Relaxed structures: Imm2 Cu2GeTe3(010) on C2/m Zn2V2O7(110)

4 cells of Cu2GeTe3(010) on 4 of Zn2V2O7(110), with [201] along [1-14]; the film is strained by +2.5% and +1.2% in the plane and −1.3% along its normal. The learned potential PET-MAD placed the film on the substrate, for up to three pairs of terminations. DFT then relaxed up to 6 Å on each side of the interface, with the rest of the substrate held and the rest of the film rigid, and the same atoms of each slab alone.

The interface (16 Cu, 8 Ge, 112 O, 24 Te, 32 V and 32 Zn atoms), relaxed in r2SCAN+rVV10:
224
Lattice="9.1547 5.263 0 -1.561 10.5259 0 0 0 46.08" pbc="T T F"
O 3.79 7.652 7.01
O 8.758 7.651 7.01
O 3.01 12.915 7.01
O 7.978 12.915 7.01
O 1.923 5.341 7.141
O 6.89 5.341 7.141
O 1.142 10.604 7.141
O 6.11 10.604 7.141
Zn 0.999 3.667 7.65
Zn 5.967 3.667 7.65
Zn 0.219 8.93 7.65
Zn 5.186 8.93 7.65
V 2.689 6.684 7.864
V 7.657 6.684 7.864
V 1.908 11.947 7.864
V 6.876 11.947 7.864
O 2.31 2.457 8.618
O 1.53 7.72 8.618
O 6.498 7.72 8.618
O 5.717 12.983 8.618
O 3.637 6.012 9.18
O 8.604 6.012 9.18
O 2.856 11.275 9.18
O 7.824 11.275 9.18
O 0.381 3.949 9.504
O 5.348 3.949 9.504
O -0.4 9.212 9.504
O 4.568 9.212 9.504
V -0.548 5.05 10.39
V 4.419 5.051 10.39
V -1.329 10.313 10.39
V 3.639 10.313 10.39
Zn 1.823 2.77 10.646
Zn 1.043 8.033 10.646
Zn 6.01 8.033 10.646
Zn 5.23 13.296 10.646
O 1.154 0.965 11.192
O 3.063 4.314 11.223
O 0.373 6.228 11.192
O 5.341 6.228 11.192
O 2.282 9.577 11.223
O 7.25 9.577 11.223
O 4.56 11.491 11.192
O 6.469 14.84 11.223
O 0.576 3.763 12.051
O 5.543 3.763 12.051
O -0.205 9.025 12.051
O 4.763 9.025 12.051
O 2.533 7.128 12.19
O 7.501 7.128 12.19
O 1.753 12.391 12.19
O 6.72 12.391 12.19
Zn 1.846 5.306 12.597
Zn 6.813 5.306 12.597
Zn 1.065 10.569 12.597
Zn 6.033 10.569 12.597
V 4.232 3.072 12.957
V 3.452 8.335 12.957
V 8.419 8.335 12.957
V 7.639 13.598 12.957
O 3.314 4.16 13.886
O 2.533 9.423 13.886
O 7.501 9.423 13.886
O 6.72 14.686 13.886
O 0.142 2.174 14.172
O -0.638 7.437 14.172
O 4.329 7.437 14.172
O 3.549 12.7 14.172
O 1.158 5.451 14.459
O 6.126 5.451 14.459
O 0.378 10.714 14.459
O 5.345 10.714 14.459
V 1.02 1.276 15.387
V 0.239 6.539 15.387
V 5.207 6.539 15.387
V 4.427 11.802 15.387
Zn 2.626 4.305 15.747
Zn 1.846 9.568 15.747
Zn 6.813 9.568 15.747
Zn 6.033 14.831 15.747
O 1.939 2.483 16.155
O 1.158 7.746 16.155
O 6.126 7.746 16.155
O 5.345 13.009 16.155
O 3.882 5.856 16.311
O 8.85 5.856 16.311
O 3.101 11.12 16.311
O 8.069 11.12 16.311
O 1.37 5.299 17.065
O 6.338 5.299 17.065
O 0.59 10.562 17.065
O 5.557 10.562 17.065
O 4.094 3.409 17.221
O 3.314 8.672 17.221
O 8.281 8.672 17.221
O 7.501 13.935 17.221
Zn 2.626 6.85 17.628
Zn 7.594 6.85 17.628
Zn 1.846 12.113 17.628
Zn 6.813 12.113 17.628
V 0.045 4.617 17.988
V 5.013 4.617 17.988
V -0.735 9.88 17.988
V 4.232 9.88 17.988
O 4.094 5.705 18.917
O 9.062 5.705 18.917
O 3.314 10.967 18.917
O 8.281 10.967 18.917
O 0.923 3.719 19.203
O 5.89 3.719 19.203
O 0.142 8.982 19.203
O 5.11 8.981 19.203
O 2.719 1.733 19.49
O 1.939 6.996 19.49
O 6.906 6.996 19.49
O 6.126 12.258 19.49
V 1.801 2.821 20.419
V 1.02 8.084 20.419
V 5.988 8.084 20.419
V 5.207 13.346 20.419
Zn 3.407 5.85 20.779
Zn 8.374 5.85 20.779
Zn 2.626 11.113 20.779
Zn 7.594 11.113 20.779
O 2.778 4.051 21.151
O 2.029 9.211 21.246
O 7.032 9.226 21.177
O 6.207 14.466 21.232
O 0.496 2.137 21.274
O -0.237 7.326 21.323
O 4.707 7.386 21.339
O 3.929 12.638 21.34
O -0.774 10.227 22.075
O 1.46 12.1 22.134
O 5.202 4.808 22.345
O 2.345 6.612 22.347
O 7.303 6.688 22.321
O 6.504 11.858 22.295
Zn 4.123 3.221 22.427
O 4.348 10.033 22.427
Zn 7.629 13.631 22.433
O 0.273 4.672 22.556
Zn 3.387 8.324 22.665
Zn 8.323 8.352 22.662
V 0.125 11.326 22.989
V 1.581 5.388 23.329
V 6.231 5.724 23.319
V 5.595 10.757 23.293
O 0.737 1.932 23.828
O 2.885 4.226 23.891
O 6.711 9.474 23.935
O 0.958 10.301 24.111
O 7.168 4.648 24.342
O 5.345 6.731 24.296
O 7.904 13.51 24.327
O 4.973 11.515 24.634
O 1.017 6.048 24.723
O 3.058 8.434 24.668
V 6.983 14.608 25.345
V 1.804 9.415 25.414
O 4.755 3.161 25.577
V 3.352 4.054 25.639
Zn -0.424 6.982 25.676
V 6.954 9.366 25.737
Zn 0.652 1.996 25.823
Zn 4.306 7.349 25.825
O 8.147 8.228 25.879
O -1.291 10.655 25.919
O 7.513 10.87 26.245
Zn 3.863 11.974 26.188
O 2.144 3.096 26.312
O 0.727 8.46 26.266
O 2.464 10.618 26.357
O 3.593 5.581 26.456
O 5.503 8.806 26.548
O 6.606 13.67 26.644
Cu 5.097 9.403 28.448
Te 0.769 4.357 28.538
Cu 2.974 5.608 28.451
Te 7.871 5.752 28.516
Te 4.848 11.965 28.613
Cu 6.673 13.752 28.628
Te 2.937 8.109 28.67
Cu 0.665 1.931 29.1
Te 4.313 4.935 30.489
Te -0.997 7.682 30.519
Te 0.926 11.498 30.526
Te 6.29 8.925 30.612
Ge 3.314 12.767 30.601
Ge -0.471 4.977 30.685
Ge 6.716 6.245 30.724
Ge 1.467 8.817 30.652
Cu 1.155 1.683 32.636
Cu 3.061 5.608 32.645
Cu 4.934 9.591 32.688
Cu 6.845 13.53 32.658
Te 0.878 4.253 32.796
Te 8.132 5.563 32.799
Te 2.785 8.176 32.806
Te 4.668 12.148 32.756
Te 4.509 4.901 34.642
Te -0.849 7.533 34.642
Te 6.407 8.848 34.642
Te 1.049 11.48 34.642
Cu -0.59 4.975 34.745
Cu 6.667 6.29 34.745
Cu 1.309 8.922 34.745
Cu 3.207 12.869 34.745
Ge 1.303 1.603 36.81
Te 0.807 4.279 36.792
Ge 3.201 5.55 36.81
Te 8.063 5.595 36.792
Te 2.705 8.226 36.792
Ge 5.099 9.497 36.81
Te 4.603 12.173 36.792
Ge 6.998 13.444 36.81
Cu 4.381 2.537 38.312
Cu 6.279 6.484 38.312
Cu 0.921 9.115 38.312
Cu 8.177 10.431 38.312
Te 4.388 4.963 39.01
Te -0.97 7.594 39.01
Te 6.287 8.91 39.01
Te 0.929 11.541 39.01

The strained slab of Imm2 Cu2GeTe3(010) alone (16 Cu, 8 Ge and 24 Te atoms), relaxed in r2SCAN+rVV10:
48
Lattice="9.1547 5.263 0 -1.561 10.5259 0 0 0 24" pbc="T T F"
Te 0.758 4.304 6.728
Te 8.015 5.62 6.728
Te 2.657 8.252 6.728
Te 4.556 12.199 6.728
Cu 0.742 1.883 7.374
Cu 2.64 5.83 7.374
Cu 4.539 9.777 7.374
Cu 6.437 13.725 7.375
Ge -0.46 4.905 8.914
Te 4.394 4.954 8.911
Ge 6.797 6.221 8.914
Te -0.963 7.585 8.911
Ge 1.439 8.852 8.913
Te 6.293 8.901 8.911
Te 0.935 11.533 8.911
Ge 3.338 12.8 8.914
Cu 1.125 1.695 10.975
Cu 3.024 5.642 10.975
Cu 4.922 9.589 10.975
Cu 6.821 13.537 10.975
Te 0.865 4.253 11.074
Te 8.122 5.569 11.074
Te 2.764 8.2 11.074
Te 4.662 12.147 11.074
Te 4.493 4.91 12.947
Te -0.865 7.542 12.947
Te 6.392 8.857 12.947
Te 1.034 11.489 12.947
Cu -0.605 4.984 13.05
Cu 6.651 6.3 13.05
Cu 1.293 8.931 13.05
Cu 3.191 12.878 13.05
Ge 1.287 1.611 15.114
Te 0.791 4.288 15.097
Ge 3.185 5.559 15.114
Te 8.047 5.604 15.097
Te 2.689 8.235 15.097
Ge 5.084 9.506 15.114
Te 4.588 12.182 15.097
Ge 6.982 13.453 15.114
Cu 4.365 2.546 16.617
Cu 6.263 6.493 16.617
Cu 0.905 9.124 16.617
Cu 8.162 10.44 16.617
Te 4.372 4.972 17.315
Te -0.985 7.603 17.315
Te 6.271 8.919 17.315
Te 0.913 11.55 17.315
